Relaxed structures from a DFT study of CH2CHCCH adsorbed on Al-terminated θ-CuAl2(001)

They can include metastable forms and reference structures, such as a clean host or a free molecule. Learned potentials proposed many of the starting structures, and made any amorphous part.

A slab (Al64C4Cu24H4), relaxed in rev-vdW-DF2 with the first 48 atoms held:
96
Lattice="12.0884 0 0 0 12.0884 0 0 0 22.5" pbc="T T F"
Al 3.979 0.957 6
Al 10.023 0.957 6
Al 0.957 2.065 6
Al 7.001 2.065 6
Al 5.088 3.979 6
Al 11.132 3.979 6
Al 2.065 5.088 6
Al 8.11 5.088 6
Al 3.979 7.001 6
Al 10.023 7.001 6
Al 0.957 8.11 6
Al 7.001 8.11 6
Al 5.088 10.023 6
Al 11.132 10.023 6
Al 2.065 11.132 6
Al 8.11 11.132 6
Cu 0 0 7.218
Cu 6.044 0 7.218
Cu 3.022 3.022 7.218
Cu 9.066 3.022 7.218
Cu 0 6.044 7.218
Cu 6.044 6.044 7.218
Cu 3.022 9.066 7.218
Cu 9.066 9.066 7.218
Al 2.065 0.957 8.435
Al 8.11 0.957 8.435
Al 5.088 2.065 8.435
Al 11.132 2.065 8.435
Al 0.957 3.979 8.435
Al 7.001 3.979 8.435
Al 3.979 5.088 8.435
Al 10.023 5.088 8.435
Al 2.065 7.001 8.435
Al 8.11 7.001 8.435
Al 5.088 8.11 8.435
Al 11.132 8.11 8.435
Al 0.957 10.023 8.435
Al 7.001 10.023 8.435
Al 3.979 11.132 8.435
Al 10.023 11.132 8.435
Cu 0 0 9.653
Cu 6.044 0 9.653
Cu 3.022 3.022 9.653
Cu 9.066 3.022 9.653
Cu 0 6.044 9.653
Cu 6.044 6.044 9.653
Cu 3.022 9.066 9.653
Cu 9.066 9.066 9.653
Al 9.985 0.945 10.77
Al 3.997 0.962 10.828
Al 0.921 2.078 10.815
Al 5.122 3.947 10.782
Al 11.125 3.981 10.804
Al 2.077 5.093 10.822
Al 3.975 6.979 10.812
Al 10.005 6.999 10.839
Al 0.955 8.13 10.82
Al 7.038 8.101 10.836
Al 5.135 10.017 10.83
Al 8.107 11.137 10.797
Al 2.087 11.153 10.798
Al 7.04 2.058 10.941
Al 8.109 5.104 10.879
Al 11.119 10.035 10.862
Cu 12.048 0.006 12.122
Cu 2.98 3.01 12.112
Cu 9.058 3.038 12.068
Cu 0.018 6.061 12.133
Cu 6.049 6.068 12.092
Cu 3.055 9.06 12.121
Cu 6.102 0.038 12.191
Cu 9.09 9.056 12.171
Al 9.781 11.366 13.043
Al 2.075 0.902 13.085
Al 11.067 2.065 13.122
Al 5.104 2.172 13.065
Al 0.869 3.91 13.092
Al 4.03 5.024 13.139
Al 10.065 5.088 13.124
Al 2.183 6.913 13.08
Al 5.15 8.163 13.095
Al 11.26 8.212 13.077
Al 1.006 10.062 13.129
Al 3.966 11.166 13.099
Al 7.024 10.037 13.154
Al 6.917 4.071 13.257
Al 7.973 7.128 13.325
Al 8.033 1.287 13.633
C 8.845 5.814 14.567
C 8.165 4.508 14.739
H 9.411 6.214 15.429
C 7.901 2.127 15.544
C 8.527 3.476 15.568
H 6.821 2.144 15.768
H 8.381 1.433 16.249
H 9.408 3.595 16.223

A slab (Al64C4Cu24H4), relaxed in rev-vdW-DF2 with the first 48 atoms held:
96
Lattice="12.0884 0 0 0 12.0884 0 0 0 22.5" pbc="T T F"
Al 3.979 0.957 6
Al 10.023 0.957 6
Al 0.957 2.065 6
Al 7.001 2.065 6
Al 5.088 3.979 6
Al 11.132 3.979 6
Al 2.065 5.088 6
Al 8.11 5.088 6
Al 3.979 7.001 6
Al 10.023 7.001 6
Al 0.957 8.11 6
Al 7.001 8.11 6
Al 5.088 10.023 6
Al 11.132 10.023 6
Al 2.065 11.132 6
Al 8.11 11.132 6
Cu 0 0 7.218
Cu 6.044 0 7.218
Cu 3.022 3.022 7.218
Cu 9.066 3.022 7.218
Cu 0 6.044 7.218
Cu 6.044 6.044 7.218
Cu 3.022 9.066 7.218
Cu 9.066 9.066 7.218
Al 2.065 0.957 8.435
Al 8.11 0.957 8.435
Al 5.088 2.065 8.435
Al 11.132 2.065 8.435
Al 0.957 3.979 8.435
Al 7.001 3.979 8.435
Al 3.979 5.088 8.435
Al 10.023 5.088 8.435
Al 2.065 7.001 8.435
Al 8.11 7.001 8.435
Al 5.088 8.11 8.435
Al 11.132 8.11 8.435
Al 0.957 10.023 8.435
Al 7.001 10.023 8.435
Al 3.979 11.132 8.435
Al 10.023 11.132 8.435
Cu 0 0 9.653
Cu 6.044 0 9.653
Cu 3.022 3.022 9.653
Cu 9.066 3.022 9.653
Cu 0 6.044 9.653
Cu 6.044 6.044 9.653
Cu 3.022 9.066 9.653
Cu 9.066 9.066 9.653
Al 3.972 0.936 10.808
Al 10.033 0.949 10.816
Al 6.991 2.09 10.793
Al 5.094 3.963 10.805
Al 11.151 3.967 10.815
Al 2.092 5.096 10.823
Al 8.133 5.115 10.83
Al 3.99 6.998 10.786
Al 10.012 7.004 10.823
Al 0.939 8.136 10.818
Al 11.126 10.017 10.834
Al 2.087 11.136 10.812
Al 8.138 11.152 10.788
Al 0.963 2.058 10.851
Al 6.992 8.085 10.924
Al 5.077 10.003 10.864
Cu 0.031 -0.001 12.139
Cu 6.054 0.038 12.071
Cu 3.017 3.009 12.132
Cu 9.078 3.025 12.108
Cu 6.077 6.023 12.113
Cu 0.022 6.06 12.117
Cu 3.036 9.075 12.12
Cu 9.017 9.057 12.17
Al 2.242 0.8 13.069
Al 8.137 0.959 13.099
Al 5.08 2.048 13.136
Al 11.158 2.09 13.116
Al 0.913 3.949 13.105
Al 6.95 3.892 13.069
Al 3.988 5.072 13.107
Al 10.009 5.133 13.066
Al 2.105 6.966 13.086
Al 11.138 8.138 13.126
Al 0.929 9.984 13.111
Al 6.926 10.032 13.051
Al 9.992 11.181 13.112
Al 8.125 6.966 13.337
Al 4.841 7.818 13.276
Al 4.072 11.016 13.394
C 5.848 8.934 14.622
C 5.461 10.331 14.617
H 6.696 6.319 15.34
C 6.968 8.464 15.343
C 7.448 7.119 15.351
H 5.902 10.975 15.403
H 7.583 9.214 15.868
H 8.277 6.906 16.032

A slab (Al64C4Cu24H4), relaxed in rev-vdW-DF2 with the first 48 atoms held:
96
Lattice="12.0884 0 0 0 12.0884 0 0 0 22.5" pbc="T T F"
Al 3.979 0.957 6
Al 10.023 0.957 6
Al 0.957 2.065 6
Al 7.001 2.065 6
Al 5.088 3.979 6
Al 11.132 3.979 6
Al 2.065 5.088 6
Al 8.11 5.088 6
Al 3.979 7.001 6
Al 10.023 7.001 6
Al 0.957 8.11 6
Al 7.001 8.11 6
Al 5.088 10.023 6
Al 11.132 10.023 6
Al 2.065 11.132 6
Al 8.11 11.132 6
Cu 0 0 7.218
Cu 6.044 0 7.218
Cu 3.022 3.022 7.218
Cu 9.066 3.022 7.218
Cu 0 6.044 7.218
Cu 6.044 6.044 7.218
Cu 3.022 9.066 7.218
Cu 9.066 9.066 7.218
Al 2.065 0.957 8.435
Al 8.11 0.957 8.435
Al 5.088 2.065 8.435
Al 11.132 2.065 8.435
Al 0.957 3.979 8.435
Al 7.001 3.979 8.435
Al 3.979 5.088 8.435
Al 10.023 5.088 8.435
Al 2.065 7.001 8.435
Al 8.11 7.001 8.435
Al 5.088 8.11 8.435
Al 11.132 8.11 8.435
Al 0.957 10.023 8.435
Al 7.001 10.023 8.435
Al 3.979 11.132 8.435
Al 10.023 11.132 8.435
Cu 0 0 9.653
Cu 6.044 0 9.653
Cu 3.022 3.022 9.653
Cu 9.066 3.022 9.653
Cu 0 6.044 9.653
Cu 6.044 6.044 9.653
Cu 3.022 9.066 9.653
Cu 9.066 9.066 9.653
Al 3.977 0.935 10.781
Al 10.036 0.954 10.82
Al 6.987 2.101 10.791
Al 5.094 3.976 10.809
Al 11.137 3.954 10.829
Al 2.085 5.107 10.798
Al 8.095 5.104 10.809
Al 4.004 7.023 10.818
Al 9.972 6.996 10.806
Al 0.923 8.135 10.786
Al 11.125 10.021 10.818
Al 2.086 11.124 10.792
Al 8.134 11.15 10.772
Al 0.966 2.05 10.878
Al 6.989 8.106 10.947
Al 5.086 10.017 10.888
Cu 6.047 0.048 12.058
Cu 3.01 2.951 12.146
Cu 9.061 3.028 12.118
Cu 12.023 6.013 12.096
Cu 3.019 9.073 12.122
Cu 6.04 6.07 12.172
Cu 9.021 9.068 12.157
Cu 0.056 12.085 12.156
Al 9.845 5.208 13.039
Al 2.396 0.626 13.07
Al 8.132 0.943 13.081
Al 5.13 2.085 13.119
Al 11.154 2.089 13.128
Al 0.909 3.945 13.109
Al 6.989 3.972 13.13
Al 3.864 5.036 13.065
Al 1.887 6.986 13.112
Al 11.131 8.118 13.105
Al 0.914 9.968 13.106
Al 7.068 10.182 13.143
Al 10.011 11.181 13.102
Al 8.095 7.141 13.533
Al 4.446 7.601 13.476
Al 4.331 10.841 13.513
C 5.728 9.88 14.665
C 5.536 8.448 14.848
C 6.448 7.556 15.415
H 6.107 6.518 15.546
H 6.18 10.418 15.524
C 7.862 7.754 15.577
H 8.234 8.781 15.668
H 8.402 7.037 16.204

A slab (Al64C4Cu24H4), relaxed in rev-vdW-DF2 with the first 48 atoms held:
96
Lattice="12.0884 0 0 0 12.0884 0 0 0 22.5" pbc="T T F"
Al 3.979 0.957 6
Al 10.023 0.957 6
Al 0.957 2.065 6
Al 7.001 2.065 6
Al 5.088 3.979 6
Al 11.132 3.979 6
Al 2.065 5.088 6
Al 8.11 5.088 6
Al 3.979 7.001 6
Al 10.023 7.001 6
Al 0.957 8.11 6
Al 7.001 8.11 6
Al 5.088 10.023 6
Al 11.132 10.023 6
Al 2.065 11.132 6
Al 8.11 11.132 6
Cu 0 0 7.218
Cu 6.044 0 7.218
Cu 3.022 3.022 7.218
Cu 9.066 3.022 7.218
Cu 0 6.044 7.218
Cu 6.044 6.044 7.218
Cu 3.022 9.066 7.218
Cu 9.066 9.066 7.218
Al 2.065 0.957 8.435
Al 8.11 0.957 8.435
Al 5.088 2.065 8.435
Al 11.132 2.065 8.435
Al 0.957 3.979 8.435
Al 7.001 3.979 8.435
Al 3.979 5.088 8.435
Al 10.023 5.088 8.435
Al 2.065 7.001 8.435
Al 8.11 7.001 8.435
Al 5.088 8.11 8.435
Al 11.132 8.11 8.435
Al 0.957 10.023 8.435
Al 7.001 10.023 8.435
Al 3.979 11.132 8.435
Al 10.023 11.132 8.435
Cu 0 0 9.653
Cu 6.044 0 9.653
Cu 3.022 3.022 9.653
Cu 9.066 3.022 9.653
Cu 0 6.044 9.653
Cu 6.044 6.044 9.653
Cu 3.022 9.066 9.653
Cu 9.066 9.066 9.653
Al 3.957 0.929 10.788
Al 9.994 0.935 10.829
Al 0.931 2.076 10.794
Al 11.146 3.972 10.805
Al 2.086 5.095 10.809
Al 8.112 5.076 10.786
Al 3.974 6.98 10.812
Al 10.013 6.976 10.824
Al 0.962 8.104 10.849
Al 6.974 8.129 10.817
Al 5.093 10.03 10.835
Al 11.142 10.005 10.817
Al 2.072 11.123 10.815
Al 8.105 11.144 10.823
Al 7.023 2.076 10.922
Al 5.106 3.992 10.863
Cu 2.983 3.014 12.072
Cu 9.083 2.99 12.114
Cu 6.035 6.034 12.118
Cu 0.01 6.051 12.131
Cu 3.022 9.037 12.138
Cu 9.05 9.047 12.118
Cu 12.084 12.077 12.108
Cu 6.05 0.051 12.169
Al 5.078 2.146 13.049
Al 2.061 0.931 13.099
Al 11.213 2.114 13.07
Al 0.967 3.985 13.133
Al 10.037 5.078 13.108
Al 2.214 6.83 13.07
Al 8.144 6.963 13.086
Al 5.126 8.139 13.111
Al 11.162 8.155 13.105
Al 0.933 9.998 13.116
Al 6.971 10.019 13.126
Al 3.927 11.163 13.112
Al 9.971 11.154 13.065
Al 8.135 0.947 13.343
Al 7.288 4.229 13.276
Al 4.088 5.005 13.387
C 6.163 3.229 14.622
C 4.768 3.62 14.615
C 6.631 2.11 15.347
H 8.776 2.377 15.343
C 7.974 1.627 15.356
H 4.122 3.18 15.398
H 5.878 1.499 15.873
H 8.185 0.8 16.04

A slab (Al64C4Cu24H4), relaxed in rev-vdW-DF2 with the first 48 atoms held:
96
Lattice="12.0884 0 0 0 12.0884 0 0 0 22.5" pbc="T T F"
Al 3.979 0.957 6
Al 10.023 0.957 6
Al 0.957 2.065 6
Al 7.001 2.065 6
Al 5.088 3.979 6
Al 11.132 3.979 6
Al 2.065 5.088 6
Al 8.11 5.088 6
Al 3.979 7.001 6
Al 10.023 7.001 6
Al 0.957 8.11 6
Al 7.001 8.11 6
Al 5.088 10.023 6
Al 11.132 10.023 6
Al 2.065 11.132 6
Al 8.11 11.132 6
Cu 0 0 7.218
Cu 6.044 0 7.218
Cu 3.022 3.022 7.218
Cu 9.066 3.022 7.218
Cu 0 6.044 7.218
Cu 6.044 6.044 7.218
Cu 3.022 9.066 7.218
Cu 9.066 9.066 7.218
Al 2.065 0.957 8.435
Al 8.11 0.957 8.435
Al 5.088 2.065 8.435
Al 11.132 2.065 8.435
Al 0.957 3.979 8.435
Al 7.001 3.979 8.435
Al 3.979 5.088 8.435
Al 10.023 5.088 8.435
Al 2.065 7.001 8.435
Al 8.11 7.001 8.435
Al 5.088 8.11 8.435
Al 11.132 8.11 8.435
Al 0.957 10.023 8.435
Al 7.001 10.023 8.435
Al 3.979 11.132 8.435
Al 10.023 11.132 8.435
Cu 0 0 9.653
Cu 6.044 0 9.653
Cu 3.022 3.022 9.653
Cu 9.066 3.022 9.653
Cu 0 6.044 9.653
Cu 6.044 6.044 9.653
Cu 3.022 9.066 9.653
Cu 9.066 9.066 9.653
Al 0.998 2.057 10.823
Al 7.016 2.055 10.824
Al 5.137 3.983 10.825
Al 11.187 3.966 10.756
Al 2.089 5.122 10.773
Al 8.139 5.112 10.808
Al 3.975 7.005 10.814
Al 10.029 7.015 10.822
Al 0.933 8.135 10.774
Al 6.994 8.152 10.832
Al 5.09 10.038 10.807
Al 8.097 11.139 10.798
Al 3.936 0.931 10.874
Al 9.998 0.923 10.859
Al 11.126 10.051 10.899
Al 2.071 11.122 10.886
Cu 5.987 0.017 12.108
Cu 9.078 2.997 12.122
Cu 3.11 3.098 12.108
Cu 6.057 6.081 12.125
Cu 12.068 6.058 12.081
Cu 3.064 9.046 12.092
Cu 9.071 9.074 12.146
Cu 12.076 0.074 12.173
Al 11.262 2.359 12.989
Al 8.093 0.878 13.104
Al 5.213 2.178 13.07
Al 7.052 4.024 13.141
Al 10.009 5.092 13.096
Al 3.928 5.244 13.077
Al 8.164 6.949 13.104
Al 11.146 8.098 13.116
Al 5.211 8.214 13.072
Al 1.11 4.209 13.2
Al 1.986 7.039 13.16
Al 1.056 9.753 13.222
Al 7.046 10.129 13.178
Al 4.065 11.008 13.219
Al 9.903 11.057 13.337
Al 1.826 1.53 13.369
C 0.758 11.416 14.254
C 11.49 11.795 14.283
C 1.842 0.141 14.853
H 11.244 0.594 14.914
C 3.235 11.588 14.966
H 3.935 0.208 15.444
H 3.201 10.694 15.62
H 1.512 0.634 15.787
